Relaxed structures: Sc3CoIn2

In Sc3CoIn2, every Co atom was replaced by Mn, Rh or Pt. Each began in the structure of Sc3CoIn2, and the atoms and the lattice relaxed within its symmetry.

Sc3CoIn2 (P4/mmm), spin-polarized, relaxed in HISS (our DFT code):
{"group": "P4/mmm", "cell": {"a": 3.281, "c": 11.386}, "sites": [["Co", "1d", 0.5, 0.5, 0.5], ["In", "2h", 0.5, 0.5, 0.1835], ["Sc", "1a", 0, 0, 0], ["Sc", "2g", 0, 0, 0.3658]]}

Sc3CoIn2 (P4/mmm), spin-polarized, relaxed in BLYP (SIESTA):
{"group": "P4/mmm", "cell": {"a": 3.247, "c": 11.996}, "sites": [["Co", "1d", 0.5, 0.5, 0.5], ["In", "2h", 0.5, 0.5, 0.1824], ["Sc", "1a", 0, 0, 0], ["Sc", "2g", 0, 0, 0.3734]]}

Sc3MnIn2 (P4/mmm), spin-polarized, relaxed in r2SCAN (our DFT code) (doubtful):
{"group": "P4/mmm", "cell": {"a": 3.367, "c": 11.273}, "sites": [["In", "2h", 0.5, 0.5, 0.1772], ["Mn", "1d", 0.5, 0.5, 0.5], ["Sc", "1a", 0, 0, 0], ["Sc", "2g", 0, 0, 0.3528]]}

Sc3MnIn2 (P4/mmm), spin-polarized, relaxed in HSE06 (our DFT code) (doubtful):
{"group": "P4/mmm", "cell": {"a": 3.473, "c": 10.843}, "sites": [["In", "2h", 0.5, 0.5, 0.175], ["Mn", "1d", 0.5, 0.5, 0.5], ["Sc", "1a", 0, 0, 0], ["Sc", "2g", 0, 0, 0.3467]]}

Sc3MnIn2 (P4/mmm), spin-polarized, relaxed in HISS (our DFT code) (doubtful):
{"group": "P4/mmm", "cell": {"a": 3.477, "c": 10.849}, "sites": [["In", "2h", 0.5, 0.5, 0.1745], ["Mn", "1d", 0.5, 0.5, 0.5], ["Sc", "1a", 0, 0, 0], ["Sc", "2g", 0, 0, 0.3447]]}

Sc3RhIn2 (P4/mmm), relaxed in r2SCAN (our DFT code):
{"group": "P4/mmm", "cell": {"a": 3.266, "c": 11.493}, "sites": [["In", "2h", 0.5, 0.5, 0.1788], ["Rh", "1d", 0.5, 0.5, 0.5], ["Sc", "1a", 0, 0, 0], ["Sc", "2g", 0, 0, 0.3634]]}

Sc3RhIn2 (P4/mmm), relaxed in HSE06 (our DFT code):
{"group": "P4/mmm", "cell": {"a": 3.193, "c": 12.074}, "sites": [["In", "2h", 0.5, 0.5, 0.1785], ["Rh", "1d", 0.5, 0.5, 0.5], ["Sc", "1a", 0, 0, 0], ["Sc", "2g", 0, 0, 0.366]]}

Sc3RhIn2 (P4/mmm), relaxed in HISS (our DFT code):
{"group": "P4/mmm", "cell": {"a": 3.187, "c": 12.067}, "sites": [["In", "2h", 0.5, 0.5, 0.1784], ["Rh", "1d", 0.5, 0.5, 0.5], ["Sc", "1a", 0, 0, 0], ["Sc", "2g", 0, 0, 0.3654]]}

Sc3PtIn2 (P4/mmm), relaxed in r2SCAN (our DFT code):
{"group": "P4/mmm", "cell": {"a": 3.34, "c": 11.222}, "sites": [["In", "2h", 0.5, 0.5, 0.1775], ["Pt", "1d", 0.5, 0.5, 0.5], ["Sc", "1a", 0, 0, 0], ["Sc", "2g", 0, 0, 0.36]]}

Sc3PtIn2 (P4/mmm), relaxed in HSE06 (our DFT code):
{"group": "P4/mmm", "cell": {"a": 3.355, "c": 11.187}, "sites": [["In", "2h", 0.5, 0.5, 0.1773], ["Pt", "1d", 0.5, 0.5, 0.5], ["Sc", "1a", 0, 0, 0], ["Sc", "2g", 0, 0, 0.3611]]}

Sc3PtIn2 (P4/mmm), relaxed in HISS (our DFT code):
{"group": "P4/mmm", "cell": {"a": 3.35, "c": 11.177}, "sites": [["In", "2h", 0.5, 0.5, 0.1772], ["Pt", "1d", 0.5, 0.5, 0.5], ["Sc", "1a", 0, 0, 0], ["Sc", "2g", 0, 0, 0.3608]]}

Sc3PtIn2 (P4/mmm), relaxed in BLYP (SIESTA):
{"group": "P4/mmm", "cell": {"a": 3.389, "c": 11.6}, "sites": [["In", "2h", 0.5, 0.5, 0.1782], ["Pt", "1d", 0.5, 0.5, 0.5], ["Sc", "1a", 0, 0, 0], ["Sc", "2g", 0, 0, 0.3625]]}
